Relaxed surfaces of Y3BiSe2 (C2/m)

Miller indices refer to the conventional cell with roughly a = 7.3 Å, b = 12.6 Å, c = 7.3 Å, beta = 109.5°. A slab's termination, or an adsorbate's site, needn't be the most stable one. Unless it was free, the lattice is the bulk crystal's, which may come from another functional.

A (10-1) slab with N added as an adsorbate (6 Bi, 1 N, 12 Se and 18 Y atoms), relaxed in RPBE with the first 22 atoms held:
37
Lattice="8.532 0 0 0 12.7412 0 0 0 21.5562" pbc="T T F"
Bi 8.504 2.123 6.045
Bi 8.504 10.619 6.045
Se 4.267 6.371 6.366
Se 4.251 2.163 6.507
Se 8.513 6.371 6.474
Se 4.251 10.579 6.507
Y 2.143 4.277 6.592
Y 2.143 8.464 6.592
Y 2.22 0 6.765
Y 6.283 0 6.765
Y 6.37 4.306 6.792
Y 6.37 8.435 6.792
Se 2.125 0 9.528
Se 6.391 0 9.528
Se 6.391 4.129 9.528
Bi 2.125 4.288 9.528
Y 4.531 6.371 9.519
Y 8.25 6.371 9.537
Bi 2.125 8.453 9.528
Se 6.391 8.612 9.528
Y 4.347 2.034 9.571
Y 4.347 10.708 9.571
Y 8.465 2.043 9.455
Y 8.465 10.698 9.455
Y 2.045 0 12.303
Y 6.451 0 12.324
Y 6.447 4.141 12.272
Se 4.647 6.371 12.33
Y 6.447 8.6 12.272
Se 8.247 6.371 12.384
Se 0.001 2.091 12.51
Se 0.001 10.65 12.51
Y 2.196 4.685 12.945
Y 2.196 8.056 12.945
Bi 4.237 2.125 12.988
Bi 4.237 10.616 12.988
N 2.19 6.371 14.076

A (10-1) slab with N added as an adsorbate (6 Bi, 1 N, 12 Se and 18 Y atoms), relaxed in RPBE with the first 22 atoms held:
37
Lattice="8.532 0 0 0 12.7412 0 0 0 21.5562" pbc="T T F"
Bi 8.504 2.123 6.045
Bi 8.504 10.619 6.045
Se 4.267 6.371 6.366
Se 4.251 2.163 6.507
Se 8.513 6.371 6.474
Se 4.251 10.579 6.507
Y 2.143 4.277 6.592
Y 2.143 8.464 6.592
Y 2.22 0 6.765
Y 6.283 0 6.765
Y 6.37 4.306 6.792
Y 6.37 8.435 6.792
Se 2.125 0 9.528
Se 6.391 0 9.528
Se 6.391 4.129 9.528
Bi 2.125 4.288 9.528
Y 4.531 6.371 9.519
Y 8.25 6.371 9.537
Bi 2.125 8.453 9.528
Se 6.391 8.612 9.528
Y 4.347 2.034 9.571
Y 4.347 10.708 9.571
Y 8.446 2.028 9.478
Y 8.455 10.73 9.484
Y 1.847 0.055 12.258
Y 6.658 0.063 12.261
Y 6.426 4.224 12.264
Se 4.287 6.113 12.438
Y 2.086 4.234 12.457
Y 6.128 8.539 12.454
Se 8.525 2.217 12.596
Se 8.489 6.373 12.638
Y 2.431 8.539 12.614
Se 8.526 10.555 12.559
Bi 4.26 2.052 12.97
Bi 4.271 11.126 13.238
N 4.318 8.878 13.519

A (10-1) slab with N added as an adsorbate (6 Bi, 1 N, 12 Se and 18 Y atoms), relaxed in RPBE with the first 22 atoms held:
37
Lattice="8.532 0 0 0 12.7412 0 0 0 21.5562" pbc="T T F"
Bi 8.504 2.123 6.045
Bi 8.504 10.619 6.045
Se 4.267 6.371 6.366
Se 4.251 2.163 6.507
Se 8.513 6.371 6.474
Se 4.251 10.579 6.507
Y 2.143 4.277 6.592
Y 2.143 8.464 6.592
Y 2.22 0 6.765
Y 6.283 0 6.765
Y 6.37 4.306 6.792
Y 6.37 8.435 6.792
Se 2.125 0 9.528
Se 6.391 0 9.528
Se 6.391 4.129 9.528
Bi 2.125 4.288 9.528
Y 4.531 6.371 9.519
Y 8.25 6.371 9.537
Bi 2.125 8.453 9.528
Se 6.391 8.612 9.528
Y 4.347 2.034 9.571
Y 4.347 10.708 9.571
Y 8.448 2.036 9.441
Y 8.448 10.705 9.441
N 4.306 0 11.168
Y 2.534 0 12.343
Y 6.409 4.298 12.3
Y 6.409 8.444 12.3
Y 6.072 0 12.376
Se 8.527 2.15 12.428
Se 8.527 10.591 12.428
Y 2.081 4.254 12.505
Se 4.26 6.371 12.493
Y 2.081 8.487 12.505
Se 8.502 6.371 12.653
Bi 4.297 2.409 13.582
Bi 4.297 10.332 13.582

A (10-1) slab (6 Bi, 12 Se and 18 Y atoms), relaxed in RPBE with the first 22 atoms held:
36
Lattice="8.532 0 0 0 12.7412 0 0 0 21.5562" pbc="T T F"
Bi 8.504 2.123 6.045
Bi 8.504 10.619 6.045
Se 4.267 6.371 6.366
Se 4.251 2.163 6.507
Se 8.513 6.371 6.474
Se 4.251 10.579 6.507
Y 2.143 4.277 6.592
Y 2.143 8.464 6.592
Y 2.22 0 6.765
Y 6.283 0 6.765
Y 6.37 4.306 6.792
Y 6.37 8.435 6.792
Se 2.125 0 9.528
Se 6.391 0 9.528
Se 6.391 4.129 9.528
Bi 2.125 4.288 9.528
Y 4.531 6.371 9.519
Y 8.25 6.371 9.537
Bi 2.125 8.453 9.528
Se 6.391 8.612 9.528
Y 4.347 2.034 9.571
Y 4.347 10.708 9.571
Y 8.437 2.039 9.484
Y 8.437 10.702 9.484
Y 2.026 0 12.294
Y 6.504 0 12.294
Y 6.413 4.303 12.266
Y 6.413 8.438 12.266
Y 2.105 4.274 12.467
Y 2.105 8.467 12.467
Se -0.001 2.165 12.552
Se 4.274 6.371 12.581
Se -0.001 10.576 12.552
Se 8.516 6.371 12.694
Bi 4.277 2.121 13.008
Bi 4.277 10.62 13.008

A (131) slab with N added as an adsorbate (6 Bi, 1 N, 12 Se and 18 Y atoms), relaxed in RPBE with the first 24 atoms held:
37
Lattice="9.5248 0 0 3.8363 11.4271 0 0 0 21.605" pbc="T T F"
Bi 7.187 7.145 6.062
Bi 5.287 10.956 6.06
Se 5.26 1.46 6.423
Se 9.078 3.342 6.515
Se 3.339 5.215 6.499
Se 11 9.039 6.535
Y 8.079 0.499 6.622
Y 6.211 4.249 6.614
Y 2.385 2.437 6.813
Y 10.075 6.164 6.847
Y 4.228 8.045 6.787
Y 8.22 10.038 6.757
Y 5.075 1.333 9.534
Bi 6.186 4.292 9.55
Y 7.221 7.27 9.508
Se 8.191 9.974 9.51
Y 5.45 10.936 9.509
Bi 8.127 0.471 9.555
Se 2.394 2.381 9.553
Y 9.237 3.43 9.571
Y 3.175 5.254 9.597
Se 9.958 6.216 9.595
Se 4.312 8.095 9.553
Y 10.928 8.92 9.597
Y 8.113 9.931 12.242
Y 9.7 6.119 12.322
Y 4.524 8.351 12.278
Y 8.177 0.456 12.484
Se 5.359 1.172 12.461
Y 2.625 2.551 12.481
Y 5.914 4.134 12.635
Se 7.074 7.14 12.6
Se 5.391 11.092 12.603
Se 9.006 3.282 12.672
Bi 11.006 8.975 13.003
Bi 3.109 5.707 13.217
N 4.067 3.671 13.561

A (131) slab with N added as an adsorbate (6 Bi, 1 N, 12 Se and 18 Y atoms), relaxed in RPBE with the first 24 atoms held:
37
Lattice="9.5248 0 0 3.8363 11.4271 0 0 0 21.605" pbc="T T F"
Bi 7.187 7.145 6.062
Bi 5.287 10.956 6.06
Se 5.26 1.46 6.423
Se 9.078 3.342 6.515
Se 3.339 5.215 6.499
Se 11 9.039 6.535
Y 8.079 0.499 6.622
Y 6.211 4.249 6.614
Y 2.385 2.437 6.813
Y 10.075 6.164 6.847
Y 4.228 8.045 6.787
Y 8.22 10.038 6.757
Y 5.075 1.333 9.534
Bi 6.186 4.292 9.55
Y 7.221 7.27 9.508
Se 8.191 9.974 9.51
Y 5.45 10.936 9.509
Bi 8.127 0.471 9.555
Se 2.394 2.381 9.553
Y 9.237 3.43 9.571
Y 3.175 5.254 9.597
Se 9.958 6.216 9.595
Se 4.312 8.095 9.553
Y 10.928 8.92 9.597
Y 2.371 2.343 12.299
Y 4.365 8.124 12.332
Y 8.064 9.913 12.276
Se 4.932 1.229 12.379
Se 9.319 3.496 12.43
Y 9.993 6.271 12.365
Se 5.307 10.938 12.534
Se 7.144 7.149 12.554
Y 7.87 0.883 12.922
Y 6.358 3.94 12.898
Bi 3.375 5.224 12.97
Bi 10.998 9.134 13.007
N 7.086 2.404 14.025

A (131) slab (6 Bi, 12 Se and 18 Y atoms), relaxed in RPBE with the first 24 atoms held:
36
Lattice="9.5248 0 0 3.8363 11.4271 0 0 0 21.605" pbc="T T F"
Bi 7.187 7.145 6.062
Bi 5.287 10.956 6.06
Se 5.26 1.46 6.423
Se 9.078 3.342 6.515
Se 3.339 5.215 6.499
Se 11 9.039 6.535
Y 8.079 0.499 6.622
Y 6.211 4.249 6.614
Y 2.385 2.437 6.813
Y 10.075 6.164 6.847
Y 4.228 8.045 6.787
Y 8.22 10.038 6.757
Y 5.075 1.333 9.534
Bi 6.186 4.292 9.55
Y 7.221 7.27 9.508
Se 8.191 9.974 9.51
Y 5.45 10.936 9.509
Bi 8.127 0.471 9.555
Se 2.394 2.381 9.553
Y 9.237 3.43 9.571
Y 3.175 5.254 9.597
Se 9.958 6.216 9.595
Se 4.312 8.095 9.553
Y 10.928 8.92 9.597
Y 2.403 2.326 12.292
Y 9.928 6.152 12.349
Y 4.395 8.144 12.316
Y 8.073 10.025 12.257
Y 8.103 0.513 12.489
Y 6.235 4.266 12.483
Se 5.235 1.419 12.593
Se 7.149 7.154 12.572
Se 5.285 10.975 12.604
Se 9.052 3.303 12.681
Bi 3.337 5.233 13.047
Bi 10.961 9.046 13.042
